Relaxed structures from a DFT study of NbCl5 adsorbed on hydroxylated anatase TiO2(001), with 4.7 terminal OH per nm²

They can include metastable forms and reference structures, such as a clean host or a free molecule. Learned potentials proposed many of the starting structures, and made any amorphous part.

A slab (Cl5H12NbO78Ti36), relaxed in r2SCAN+rVV10 with the first 63 atoms held:
132
Lattice="11.3252 0 0 0 11.3252 0 0 0 33" pbc="T T F"
H 8.209 0.358 5
H 1.219 0.565 5.51
H 5.074 3.08 5.616
O 7.602 0.597 5.709
H 11.316 2.146 5.725
O 0.296 0.587 5.818
O 3.492 0.589 5.821
H 3.692 1.567 5.768
H 7.426 2.144 5.76
O 11.254 3.138 5.788
O 4.137 3.077 5.883
O 7.269 3.125 5.881
O 0.017 5.879 6.621
O 3.733 5.895 6.627
O 7.56 5.909 6.598
O 11.28 9.149 6.622
O 3.805 9.166 6.598
O 7.571 9.197 6.658
Ti 11.31 4.165 7.205
Ti 3.755 10.856 7.22
Ti 7.536 10.867 7.233
Ti 3.772 4.221 7.28
Ti 7.527 4.213 7.252
Ti 11.322 10.812 7.269
Ti -0.001 7.499 7.414
Ti 3.772 7.538 7.405
Ti 7.549 7.511 7.417
O 9.453 11.131 7.65
O 5.666 11.151 7.643
O 1.909 3.917 7.657
O 9.411 4.004 7.693
O 5.644 4.198 7.778
O 5.663 7.532 7.775
O 9.434 7.519 7.785
O 1.884 7.566 7.78
O 1.871 10.9 7.752
O 3.765 3.738 9.233
O 7.541 3.722 9.218
O 11.323 3.737 9.187
O 7.551 11.246 9.197
O 11.315 11.25 9.237
O 3.781 11.277 9.204
O 3.774 7.502 9.328
O 7.546 7.479 9.333
O 11.324 7.494 9.337
Ti 1.874 3.714 9.639
Ti 9.431 3.734 9.633
Ti 5.655 11.305 9.639
Ti 9.438 11.298 9.65
Ti 5.659 3.75 9.663
Ti 1.887 7.501 9.727
Ti 5.658 7.518 9.728
Ti 9.437 7.51 9.728
Ti 1.89 11.271 9.658
O 1.877 1.839 10.058
O 5.665 1.846 10.059
O 9.434 1.844 10.06
O 1.883 5.615 10.093
O 5.657 5.631 10.125
O 9.435 5.617 10.103
O 1.894 9.389 10.119
O 5.66 9.404 10.093
O 9.427 9.398 10.096
O 5.657 11.294 11.632
O 9.435 11.293 11.635
O 1.883 3.715 11.671
O 5.659 3.722 11.69
O 9.429 3.719 11.679
O 1.869 7.504 11.679
O 5.669 7.519 11.688
O 9.432 7.512 11.682
O 1.885 11.287 11.654
Ti 1.872 9.407 12.035
Ti 5.667 9.416 12.026
Ti 9.432 9.414 12.028
Ti 1.877 1.853 12.104
Ti 5.672 1.852 12.102
Ti 9.435 1.862 12.1
Ti 1.867 5.601 12.104
Ti 5.671 5.601 12.116
Ti 9.431 5.601 12.12
O 3.77 9.366 12.419
O 7.547 9.384 12.425
O 11.317 9.376 12.431
O 3.772 1.799 12.536
O 7.55 1.798 12.532
O 11.322 1.803 12.538
O 3.77 5.613 12.523
O 11.319 5.584 12.541
O 7.541 5.598 12.556
O 9.436 5.934 14.037
O 1.889 5.956 14.023
O 1.884 9.446 13.988
O 5.656 9.457 13.976
O 9.431 9.466 13.982
O 1.891 1.732 14.082
O 5.659 1.71 14.069
O 9.434 1.723 14.08
O 5.639 5.865 14.069
Ti 3.77 9.405 14.315
Ti 7.546 9.409 14.346
Ti 11.317 9.415 14.35
Ti 3.774 1.448 14.497
Ti 7.556 1.438 14.533
Ti 11.314 1.448 14.534
Ti 3.772 6.091 14.459
Ti 7.552 6.074 14.536
Ti 11.317 6.093 14.518
O 3.771 11.106 15.026
O 3.771 7.768 15.1
O 7.531 7.799 15.133
O 11.318 7.809 15.144
O 0.006 11.105 15.1
O 7.537 11.097 15.103
O 3.657 4.911 15.868
O 0.045 5.037 15.905
O 7.582 5.026 15.923
O 7.529 2.464 16.05
O 11.323 2.48 16.049
H 3.849 3.433 16.008
H 11.32 4.048 16.049
O 3.836 2.417 16.123
H 7.58 4.038 16.07
H 2.954 5.029 16.53
H 0.495 2.17 16.823
H 7.03 2.156 16.823
Cl 5.441 0.348 17.737
Cl 2.1 0.414 17.687
Nb 3.802 1.945 18.245
Cl 2.14 3.643 18.346
Cl 5.438 3.601 18.402
Cl 3.732 1.49 20.47

A slab (Cl5H12NbO78Ti36), relaxed in r2SCAN+rVV10 with the first 63 atoms held:
132
Lattice="11.3252 0 0 0 11.3252 0 0 0 33" pbc="T T F"
H 8.209 0.358 5
H 1.219 0.565 5.51
H 5.074 3.08 5.616
O 7.602 0.597 5.709
H 11.316 2.146 5.725
O 0.296 0.587 5.818
O 3.492 0.589 5.821
H 3.692 1.567 5.768
H 7.426 2.144 5.76
O 11.254 3.138 5.788
O 4.137 3.077 5.883
O 7.269 3.125 5.881
O 0.017 5.879 6.621
O 3.733 5.895 6.627
O 7.56 5.909 6.598
O 11.28 9.149 6.622
O 3.805 9.166 6.598
O 7.571 9.197 6.658
Ti 11.31 4.165 7.205
Ti 3.755 10.856 7.22
Ti 7.536 10.867 7.233
Ti 3.772 4.221 7.28
Ti 7.527 4.213 7.252
Ti 11.322 10.812 7.269
Ti -0.001 7.499 7.414
Ti 3.772 7.538 7.405
Ti 7.549 7.511 7.417
O 9.453 11.131 7.65
O 5.666 11.151 7.643
O 1.909 3.917 7.657
O 9.411 4.004 7.693
O 5.644 4.198 7.778
O 5.663 7.532 7.775
O 9.434 7.519 7.785
O 1.884 7.566 7.78
O 1.871 10.9 7.752
O 3.765 3.738 9.233
O 7.541 3.722 9.218
O 11.323 3.737 9.187
O 7.551 11.246 9.197
O 11.315 11.25 9.237
O 3.781 11.277 9.204
O 3.774 7.502 9.328
O 7.546 7.479 9.333
O 11.324 7.494 9.337
Ti 1.874 3.714 9.639
Ti 9.431 3.734 9.633
Ti 5.655 11.305 9.639
Ti 9.438 11.298 9.65
Ti 5.659 3.75 9.663
Ti 1.887 7.501 9.727
Ti 5.658 7.518 9.728
Ti 9.437 7.51 9.728
Ti 1.89 11.271 9.658
O 1.877 1.839 10.058
O 5.665 1.846 10.059
O 9.434 1.844 10.06
O 1.883 5.615 10.093
O 5.657 5.631 10.125
O 9.435 5.617 10.103
O 1.894 9.389 10.119
O 5.66 9.404 10.093
O 9.427 9.398 10.096
O 1.877 11.289 11.649
O 5.638 11.296 11.617
O 9.449 11.292 11.629
O 1.874 3.723 11.671
O 5.666 3.727 11.692
O 9.431 3.727 11.679
O 1.899 7.503 11.689
O 5.655 7.524 11.696
O 9.428 7.511 11.69
Ti 1.883 9.407 12.039
Ti 5.646 9.417 12.026
Ti 9.441 9.412 12.024
Ti 5.638 1.842 12.094
Ti 1.874 1.851 12.1
Ti 9.441 1.856 12.087
Ti 1.891 5.596 12.117
Ti 5.655 5.597 12.122
Ti 9.451 5.595 12.12
O 3.768 9.437 12.434
O 7.543 9.449 12.413
O 11.322 9.387 12.427
O 3.756 1.843 12.536
O 7.546 1.812 12.504
O 11.313 1.824 12.525
O 0.003 5.625 12.55
O 3.785 5.622 12.547
O 7.547 5.645 12.552
O 5.664 1.551 14.02
O 1.881 9.412 13.994
O 5.66 9.438 13.978
O 9.428 9.422 13.974
O 1.855 1.641 14.062
O 9.425 1.634 14.051
O 1.908 5.842 14.061
O 5.671 5.785 14.101
O 9.428 5.796 14.073
Ti 7.543 9.426 14.313
Ti 11.319 9.385 14.347
Ti 3.769 9.432 14.354
Ti 3.763 1.426 14.524
Ti 7.544 1.398 14.452
Ti 11.323 1.401 14.515
Ti 0.005 6.046 14.546
Ti 3.768 6.071 14.535
Ti 7.554 6.058 14.503
O 7.545 7.738 15.024
O 3.8 7.752 15.095
O 11.313 7.765 15.127
O 7.551 11.066 15.116
O 11.291 11.058 15.114
O 3.755 11.047 15.154
O 3.819 2.494 15.899
O 7.496 2.573 15.865
O 11.245 2.461 16.009
H 3.776 3.483 16.049
H 7.653 4.068 15.989
O 0.058 5.029 15.959
H 0.076 4.039 16.062
O 3.76 5.046 16.051
O 7.622 5.078 16.115
H 6.841 2.47 16.58
H 10.579 2.319 16.696
H 4.265 5.36 16.82
Cl 5.843 7.003 17.726
Cl 9.171 7.147 17.777
Nb 7.605 5.519 18.246
Cl 5.951 3.78 18.3
Cl 9.246 3.85 18.378
Cl 7.516 5.888 20.486

A slab (Cl5H12NbO78Ti36), relaxed in r2SCAN+rVV10 with the first 63 atoms held:
132
Lattice="11.3252 0 0 0 11.3252 0 0 0 33" pbc="T T F"
H 8.209 0.358 5
H 1.219 0.565 5.51
H 5.074 3.08 5.616
O 7.602 0.597 5.709
H 11.316 2.146 5.725
O 0.296 0.587 5.818
O 3.492 0.589 5.821
H 3.692 1.567 5.768
H 7.426 2.144 5.76
O 11.254 3.138 5.788
O 4.137 3.077 5.883
O 7.269 3.125 5.881
O 0.017 5.879 6.621
O 3.733 5.895 6.627
O 7.56 5.909 6.598
O 11.28 9.149 6.622
O 3.805 9.166 6.598
O 7.571 9.197 6.658
Ti 11.31 4.165 7.205
Ti 3.755 10.856 7.22
Ti 7.536 10.867 7.233
Ti 3.772 4.221 7.28
Ti 7.527 4.213 7.252
Ti 11.322 10.812 7.269
Ti -0.001 7.499 7.414
Ti 3.772 7.538 7.405
Ti 7.549 7.511 7.417
O 9.453 11.131 7.65
O 5.666 11.151 7.643
O 1.909 3.917 7.657
O 9.411 4.004 7.693
O 5.644 4.198 7.778
O 5.663 7.532 7.775
O 9.434 7.519 7.785
O 1.884 7.566 7.78
O 1.871 10.9 7.752
O 3.765 3.738 9.233
O 7.541 3.722 9.218
O 11.323 3.737 9.187
O 7.551 11.246 9.197
O 11.315 11.25 9.237
O 3.781 11.277 9.204
O 3.774 7.502 9.328
O 7.546 7.479 9.333
O 11.324 7.494 9.337
Ti 1.874 3.714 9.639
Ti 9.431 3.734 9.633
Ti 5.655 11.305 9.639
Ti 9.438 11.298 9.65
Ti 5.659 3.75 9.663
Ti 1.887 7.501 9.727
Ti 5.658 7.518 9.728
Ti 9.437 7.51 9.728
Ti 1.89 11.271 9.658
O 1.877 1.839 10.058
O 5.665 1.846 10.059
O 9.434 1.844 10.06
O 1.883 5.615 10.093
O 5.657 5.631 10.125
O 9.435 5.617 10.103
O 1.894 9.389 10.119
O 5.66 9.404 10.093
O 9.427 9.398 10.096
O 1.899 11.288 11.64
O 5.664 11.292 11.619
O 9.417 11.297 11.634
O 1.868 3.718 11.672
O 5.667 3.728 11.694
O 9.439 3.728 11.677
O 1.89 7.504 11.696
O 5.646 7.521 11.692
O 9.441 7.514 11.688
Ti 1.895 9.403 12.036
Ti 5.658 9.415 12.029
Ti 9.424 9.416 12.025
Ti 1.898 1.84 12.098
Ti 5.662 1.843 12.095
Ti 9.423 1.865 12.089
Ti 1.888 5.586 12.115
Ti 5.659 5.6 12.127
Ti 9.425 5.601 12.118
O 3.774 9.436 12.434
O 7.544 9.396 12.424
O 11.322 9.441 12.416
O 3.776 1.845 12.527
O 7.555 1.826 12.521
O 11.312 1.81 12.523
O 0.001 5.637 12.544
O 3.765 5.62 12.549
O 7.546 5.632 12.555
O 5.676 1.532 14.019
O 1.881 1.584 14.035
O 1.881 9.427 13.988
O 5.66 9.421 13.982
O 9.435 9.429 13.975
O 9.425 1.701 14.081
O 1.876 5.78 14.089
O 5.646 5.823 14.081
O 9.452 5.817 14.064
Ti 7.545 9.385 14.345
Ti 11.321 9.435 14.315
Ti 3.774 9.42 14.353
Ti 3.78 1.402 14.513
Ti 7.551 1.392 14.504
Ti 11.319 1.427 14.474
Ti 3.78 6.058 14.532
Ti 11.322 6.067 14.503
Ti 7.553 6.045 14.551
O 11.324 7.748 15.021
O 3.756 7.74 15.089
O 7.549 7.765 15.126
O 7.561 11.053 15.119
O 11.313 11.087 15.106
O 3.769 11.033 15.16
O 3.848 2.465 15.903
O 0.07 2.602 15.879
O 7.381 2.457 15.993
H 3.813 3.46 16.028
H 11.223 4.091 15.998
O 3.766 5.013 16.034
O 7.582 5.026 15.966
H 7.58 4.037 16.072
O 11.256 5.104 16.115
H 6.625 2.29 16.572
H 0.689 2.497 16.624
H 3.224 5.298 16.791
Cl 1.743 7.024 17.69
Cl 9.744 7.201 17.792
Cl 1.637 3.813 18.285
Nb 11.292 5.557 18.257
Cl 9.675 3.906 18.409
Cl 0.115 5.953 20.488

A slab (Cl5H12NbO78Ti36), relaxed in r2SCAN+rVV10 with the first 63 atoms held:
132
Lattice="11.3252 0 0 0 11.3252 0 0 0 33" pbc="T T F"
H 8.209 0.358 5
H 1.219 0.565 5.51
H 5.074 3.08 5.616
O 7.602 0.597 5.709
H 11.316 2.146 5.725
O 0.296 0.587 5.818
O 3.492 0.589 5.821
H 3.692 1.567 5.768
H 7.426 2.144 5.76
O 11.254 3.138 5.788
O 4.137 3.077 5.883
O 7.269 3.125 5.881
O 0.017 5.879 6.621
O 3.733 5.895 6.627
O 7.56 5.909 6.598
O 11.28 9.149 6.622
O 3.805 9.166 6.598
O 7.571 9.197 6.658
Ti 11.31 4.165 7.205
Ti 3.755 10.856 7.22
Ti 7.536 10.867 7.233
Ti 3.772 4.221 7.28
Ti 7.527 4.213 7.252
Ti 11.322 10.812 7.269
Ti -0.001 7.499 7.414
Ti 3.772 7.538 7.405
Ti 7.549 7.511 7.417
O 9.453 11.131 7.65
O 5.666 11.151 7.643
O 1.909 3.917 7.657
O 9.411 4.004 7.693
O 5.644 4.198 7.778
O 5.663 7.532 7.775
O 9.434 7.519 7.785
O 1.884 7.566 7.78
O 1.871 10.9 7.752
O 3.765 3.738 9.233
O 7.541 3.722 9.218
O 11.323 3.737 9.187
O 7.551 11.246 9.197
O 11.315 11.25 9.237
O 3.781 11.277 9.204
O 3.774 7.502 9.328
O 7.546 7.479 9.333
O 11.324 7.494 9.337
Ti 1.874 3.714 9.639
Ti 9.431 3.734 9.633
Ti 5.655 11.305 9.639
Ti 9.438 11.298 9.65
Ti 5.659 3.75 9.663
Ti 1.887 7.501 9.727
Ti 5.658 7.518 9.728
Ti 9.437 7.51 9.728
Ti 1.89 11.271 9.658
O 1.877 1.839 10.058
O 5.665 1.846 10.059
O 9.434 1.844 10.06
O 1.883 5.615 10.093
O 5.657 5.631 10.125
O 9.435 5.617 10.103
O 1.894 9.389 10.119
O 5.66 9.404 10.093
O 9.427 9.398 10.096
O 1.877 11.288 11.649
O 5.685 11.302 11.617
O 9.425 11.297 11.613
O 1.875 3.721 11.672
O 5.637 3.715 11.68
O 9.449 3.71 11.67
O 1.894 7.516 11.677
O 5.67 7.524 11.711
O 9.411 7.51 11.707
Ti 5.691 9.413 12.049
Ti 9.414 9.404 12.032
Ti 5.619 1.838 12.083
Ti 9.476 1.839 12.07
Ti 1.882 1.856 12.08
Ti 1.875 5.612 12.103
Ti 5.668 5.588 12.121
Ti 9.408 5.578 12.123
Ti 1.895 9.406 12.052
O 11.318 9.386 12.438
O 3.768 1.823 12.511
O 11.315 1.817 12.51
O 7.558 1.866 12.541
O 3.768 5.636 12.52
O 7.531 5.562 12.502
O 11.312 5.621 12.533
O 3.789 9.445 12.451
O 7.554 9.434 12.466
O 9.43 1.547 14.047
O 5.677 1.595 14.033
O 1.865 1.672 14.03
O 1.884 5.977 14.008
O 1.886 9.412 14.004
O 5.699 9.556 13.995
O 9.416 9.62 13.96
O 5.622 5.665 14.121
O 9.428 5.679 14.089
Ti 11.322 9.418 14.343
Ti 7.558 1.745 14.419
Ti 7.581 9.37 14.424
Ti 3.802 9.471 14.359
Ti 0.022 1.404 14.496
Ti 3.764 1.47 14.509
Ti 3.77 6.087 14.482
Ti 11.313 6.056 14.505
Ti 7.537 5.804 14.575
O 7.514 7.622 14.673
O 7.489 3.574 14.85
O 3.836 7.774 15.042
O 11.219 7.773 15.072
O 0.039 11.085 15.136
O 3.726 11.104 15.147
O 7.353 11.248 15.331
O 3.776 2.594 15.836
H 7.547 3.701 15.816
O 11.32 2.511 15.96
H 3.685 3.588 15.97
H 0.157 4.073 16.019
O 0.234 5.067 15.955
O 3.421 5.088 16.001
H 2.501 5.147 16.309
O 7.584 5.551 16.388
H 10.69 2.258 16.653
Cl 8.855 9.304 16.803
H 7.651 6.278 17.016
Cl 8.464 1.845 17.059
Cl 5.694 9.232 17.171
Nb 7.172 11.05 17.265
Cl 5.374 1.019 17.81
Cl 8.016 10.944 19.407
